Relaxed surfaces of NbO5Li5 (C2/m)

Miller indices refer to the conventional cell with roughly a = 9.8 Å, b = 8.8 Å, c = 5.1 Å, beta = 100.0°. A slab's termination, or an adsorbate's site, needn't be the most stable one. Unless it was free, the lattice is the bulk crystal's, which may come from another functional.

A (33-1) slab (50 Li, 10 Nb and 50 O atoms), relaxed in r2SCAN:
110
Lattice="6.5829 0 0 -1.4608 15.6722 0 0 0 23.5591" pbc="T T F"
O -0.246 8.39 7.077
Li 4.51 3.041 7.172
O 5.022 5.015 7.15
Li 1.308 14.653 7.199
Li 0.23 11.244 7.348
Li 2.98 5.187 7.412
O 2.49 3.304 7.473
O 3.74 7.542 7.472
Li 1.631 7.825 7.532
Li 4.685 9.429 7.454
O 1.17 12.818 7.523
O 3.541 0.728 7.62
Li 0.251 4.16 7.608
Nb 5.465 6.806 7.616
O 4.896 11.424 7.584
O -0.48 15.423 7.553
O -0.107 2.264 7.654
O 0.961 6.034 7.741
Li 2.874 12.239 7.681
Li -0.597 13.481 7.714
Li 5.592 0.577 7.804
Nb 1.742 1.532 7.795
Li 2.168 3.582 9.399
Li 3.591 7.84 9.37
O 5.603 6.842 9.535
Nb 4.849 11.446 9.498
Li 1.044 12.517 9.485
O 1.671 7.974 9.597
O 4.255 9.577 9.594
O 3.048 12.118 9.622
O -1.03 13.281 9.611
Li -0.694 15.178 9.633
Li 3.69 0.891 9.656
O 1.824 1.641 9.668
O 2.944 5.314 9.746
Nb 1.213 6.061 9.705
O 0.234 10.727 9.741
O 5.54 0.242 9.774
Li -0.06 2.351 9.77
O 0.31 4.317 9.78
Li -0.419 8.825 9.808
Li 2.278 9.976 9.841
Li 3.754 13.947 9.899
Li 4.918 5.073 9.99
Li 1.386 8.213 11.487
Li 2.919 12.268 11.551
Nb 5.515 0.327 11.711
O 3.723 1.083 11.744
Li 1.694 1.377 11.726
O 6.271 2.187 11.742
Li 0.027 4.121 11.692
O 1.087 6.25 11.666
O 4.984 11.428 11.671
Li 2.939 5.539 11.78
O -0.394 8.89 11.817
Li 4.184 9.701 11.833
O 2.154 9.994 11.815
Nb 0.363 10.75 11.848
O 0.972 12.596 11.761
Li -1.083 13.375 11.78
O 3.445 14.154 11.798
O 4.79 4.827 11.893
Li 5.85 6.956 11.867
O -0.567 15.322 11.888
Li 1.498 14.482 12.008
Li 4.492 2.864 12.072
Li 0.96 6.004 13.569
Li 3.6 1.101 13.718
Li 0.663 12.803 13.661
O 5.644 0.35 13.818
Li 6.297 2.252 13.751
O 2.933 5.763 13.813
O 5.567 6.761 13.779
Li -0.646 8.726 13.789
O 0.338 10.836 13.785
Nb 4.665 5.016 13.854
O 4.053 9.436 13.891
Li 2.187 10.187 13.903
Li 5.111 11.572 13.926
O -1.136 13.468 13.948
O 1.369 14.632 13.937
O 1.623 1.501 13.965
O 4.207 3.104 13.962
O 0.275 4.235 14.025
Li 3.373 14.233 14.074
Nb -0.432 15.304 14.061
Li 2.287 3.237 14.189
Li 3.709 7.496 14.16
O 4.916 5.043 15.818
Nb 4.135 9.545 15.764
Li 0.285 10.501 15.755
Li 5.014 13.268 15.846
Nb 0.413 4.272 15.943
O -0.598 8.814 15.905
O 2.337 10.35 15.94
Li 1.542 14.511 15.878
Li 4.247 3.253 16.027
Li 5.627 6.917 15.951
O 4.897 11.326 16.006
O 3.246 13.931 16.036
O -0.479 15.326 15.975
Li 1.193 1.648 16.105
O 2.138 3.536 16.087
Li 2.897 5.891 16.147
O 3.388 7.773 16.086
Li 4.186 15.506 16.211
O 0.855 6.063 16.409
Li 1.367 8.037 16.387
Li 3.109 12.096 16.36
O 6.124 2.687 16.482

A (110) slab (40 Li, 8 Nb and 40 O atoms), relaxed in r2SCAN:
88
Lattice="6.5829 0 0 -1.5109 10.0911 0 0 0 27.7317" pbc="T T F"
Li 2.389 0.223 7.24
O 0.91 1.115 7.739
O 0.031 6.192 7.74
Li 5.809 1.821 8.226
Li 4.937 6.827 8.273
Li 1.346 2.782 8.616
Li 0.516 7.795 8.588
O -0.523 3.519 8.765
O 5.251 8.58 8.752
O 1.294 9.544 8.9
O 2.109 4.483 9.113
Li 4.137 4.129 9.238
Nb 0.347 5.191 9.246
Li 3.389 9.154 9.229
Nb 0.998 0.129 9.405
O 5.602 0.738 9.861
O 4.833 5.778 9.902
O 1.651 1.759 10.3
O 0.89 6.828 10.259
Li 3.574 1.494 10.417
Li 2.821 6.436 10.368
Li -0.359 2.553 10.663
Li -1.052 7.523 10.692
Li 1.422 8.589 10.811
Li 2.167 3.621 10.888
O 4.129 3.254 10.972
O 3.336 8.323 10.952
O -0.601 9.373 11.314
O 0.154 4.322 11.364
Nb 4.822 4.924 11.797
Nb 3.987 9.957 11.857
O 3.728 0.556 12.125
O 2.995 5.582 12.114
Li 1.695 0.785 12.238
Li 0.974 5.85 12.171
O 6.267 1.525 12.546
O 5.529 6.606 12.535
Li 4.484 2.318 12.595
Li 3.718 7.32 12.555
Li 0.061 3.321 13.316
Li -0.696 8.354 13.375
O 4.835 4.024 13.531
O 4.049 9.034 13.52
Li 2.976 4.633 13.831
Li 2.146 9.639 13.9
O 1.798 0.157 14.201
O 1.073 5.238 14.211
Li -0.011 0.86 14.415
Li -0.765 5.918 14.357
Li 2.149 1.863 15.137
O 0.366 2.655 15.186
Li 1.404 6.951 15.177
O -0.407 7.666 15.196
Li 4.938 3.396 15.493
O 2.905 3.625 15.607
Li 4.148 8.421 15.561
O 2.127 8.69 15.618
Nb 1.135 4.314 15.874
Nb 0.3 9.348 15.935
O 5.723 4.898 16.418
O 4.968 9.949 16.367
Li 4.466 0.56 16.843
O 2.504 0.927 16.76
O 1.786 5.948 16.78
Li 3.701 5.683 16.92
Li -0.409 6.749 17.04
Li 0.409 1.628 17.069
Li 3.059 2.686 17.314
O 4.982 2.422 17.432
Li 2.301 7.835 17.364
O 4.232 7.444 17.473
O 0.289 8.493 17.83
O 1.031 3.442 17.87
Nb 5.635 4.052 18.327
Li 2.496 0.051 18.494
Li 1.733 5.118 18.503
Nb 4.775 9.081 18.486
O 3.013 9.788 18.619
O 3.828 4.727 18.832
O 0.573 0.662 18.967
O -0.129 5.691 18.98
Li 5.287 1.399 19.116
Li 4.606 6.476 19.143
Li 0.824 2.36 19.505
Li 0.185 7.445 19.459
O 5.723 3.066 19.993
O 5.091 8.08 19.992
Li 4.244 3.958 20.491

A (100) slab (30 Li, 6 Nb and 30 O atoms), relaxed in r2SCAN:
66
Lattice="5.1018 0 0 0 8.7214 0 0 0 29.2912" pbc="T T F"
Li 0.844 0 7.81
Li 3.238 1.488 7.887
Li 3.238 7.233 7.887
O 4.266 0 8.611
O 1.573 1.456 8.621
O 1.573 7.266 8.621
O 4.136 2.839 8.76
O 4.136 5.882 8.76
Li 5.053 4.361 9.375
Nb 0.029 1.643 9.835
Li 2.558 2.638 9.81
Li 2.558 6.083 9.81
Nb 0.029 7.078 9.835
Li 2.599 0 9.981
O 0.849 0 10.908
O 0.942 2.95 10.854
O 0.942 5.771 10.854
O 3.573 1.476 11.044
O 3.573 7.246 11.044
Li 1.868 1.648 12.031
Li 1.868 7.074 12.031
Li 4.562 0 12.228
Li 1.492 4.361 12.2
Li 4.207 2.724 12.441
Li 4.207 5.997 12.441
O 2.514 2.864 13.423
O 2.514 5.857 13.423
O 0.054 1.435 13.589
O 0.118 4.361 13.559
O 0.054 7.287 13.589
Li 0.975 0 14.646
Li 3.526 1.76 14.646
Nb 0.975 2.761 14.646
Li 3.526 4.361 14.646
Nb 0.975 5.96 14.646
Li 3.526 6.962 14.646
O 1.895 1.435 15.703
O 1.832 4.361 15.732
O 1.895 7.287 15.703
O 4.538 2.864 15.868
O 4.538 5.857 15.868
Li 2.845 2.724 16.85
Li 2.845 5.997 16.85
Li 2.489 0 17.063
Li 0.458 4.361 17.092
Li 0.081 1.648 17.26
Li 0.081 7.074 17.26
O 3.478 1.476 18.248
O 3.478 7.246 18.248
O 1.101 0 18.383
O 1.008 2.95 18.437
O 1.008 5.771 18.437
Li 4.453 0 19.311
Nb 1.921 1.643 19.456
Li 4.493 2.638 19.481
Li 4.493 6.083 19.481
Nb 1.921 7.078 19.456
Li 1.999 4.361 19.916
O 2.915 2.839 20.531
O 2.915 5.882 20.531
O 2.785 0 20.68
O 0.377 1.456 20.67
O 0.377 7.266 20.67
Li 3.814 1.488 21.404
Li 3.814 7.233 21.404
Li 1.106 0 21.481

A (101) slab (50 Li, 10 Nb and 50 O atoms), relaxed in r2SCAN:
110
Lattice="8.7214 0 0 0 11.9664 0 0 0 23.4259" pbc="T T F"
Li 0 1.149 7.157
Li 0 4.473 7.172
O 4.361 3.347 7.333
O 1.546 5.846 7.271
O 7.176 5.846 7.271
Li 2.383 10.511 7.379
Li 6.338 10.511 7.379
O 1.488 0.062 7.495
O 7.234 0.062 7.495
Li 0 7.442 7.543
O 1.51 3.149 7.647
O 7.211 3.149 7.647
O 4.361 5.952 7.561
Li 2.735 7.297 7.553
Li 5.986 7.297 7.553
Li 0 10.874 7.62
Li 2.521 1.508 7.72
Li 6.201 1.508 7.72
O 1.617 8.821 7.661
O 7.104 8.821 7.661
Nb 2.775 4.534 7.766
Nb 5.946 4.534 7.766
Li 1.708 11.863 9.342
Li 7.013 11.863 9.342
Li 4.361 6.281 9.511
Li 1.695 2.933 9.648
Li 7.027 2.933 9.648
O 2.825 4.584 9.613
O 5.896 4.584 9.613
O 0 7.53 9.623
Nb 1.597 8.965 9.586
Nb 7.124 8.965 9.586
O 0 10.282 9.554
O 2.924 10.351 9.6
O 5.797 10.351 9.6
O 2.887 1.441 9.742
O 5.835 1.441 9.742
Li 4.361 2.763 9.71
Li 4.361 8.985 9.661
O 2.921 7.535 9.768
O 5.801 7.535 9.768
Li 4.361 11.783 9.814
Li 1.539 6.149 9.962
Li 7.183 6.149 9.962
Li 0 10.556 11.471
O 1.425 2.866 11.59
O 7.297 2.866 11.59
O 1.47 9.017 11.586
O 7.251 9.017 11.586
Li 0 1.474 11.713
Nb 2.751 1.474 11.713
Nb 5.971 1.474 11.713
O 4.361 2.849 11.675
Li 2.679 4.363 11.663
Li 6.043 4.363 11.663
Li 0 7.457 11.713
Li 2.576 7.457 11.713
Li 6.145 7.457 11.713
O 1.425 0.082 11.836
O 4.361 0.099 11.751
O 7.297 0.082 11.836
O 1.47 5.896 11.839
O 7.251 5.896 11.839
Li 2.679 10.551 11.763
Li 6.043 10.551 11.763
Li 0 4.358 11.955
Li 1.539 8.765 13.464
Li 7.183 8.765 13.464
Li 4.361 3.131 13.612
Li 4.361 0.185 13.716
O 2.887 1.506 13.684
O 5.835 1.506 13.684
O 2.921 7.379 13.658
O 5.801 7.379 13.658
Li 1.695 0.014 13.778
Li 7.027 0.014 13.778
O 2.924 4.563 13.826
O 5.797 4.563 13.826
Nb 1.597 5.949 13.84
Li 4.361 5.929 13.765
Nb 7.124 5.949 13.84
O 0 7.383 13.803
O 2.825 10.33 13.813
O 5.896 10.33 13.813
O 0 4.632 13.872
Li 4.361 8.633 13.915
Li 1.708 3.051 14.084
Li 7.013 3.051 14.084
Li 2.521 1.439 15.706
Li 6.201 1.439 15.706
Nb 2.775 10.38 15.66
Nb 5.946 10.38 15.66
Li 0 4.04 15.806
O 1.617 6.093 15.765
O 7.104 6.093 15.765
O 1.51 11.765 15.779
O 7.211 11.765 15.779
O 1.488 2.885 15.931
O 7.234 2.885 15.931
Li 0 7.472 15.883
Li 2.735 7.617 15.873
Li 5.986 7.617 15.873
O 4.361 8.962 15.865
Li 2.383 4.403 16.047
Li 6.338 4.403 16.047
O 4.361 11.567 16.093
O 1.546 9.068 16.155
O 7.176 9.068 16.155
Li 0 1.799 16.269
Li 0 10.44 16.254
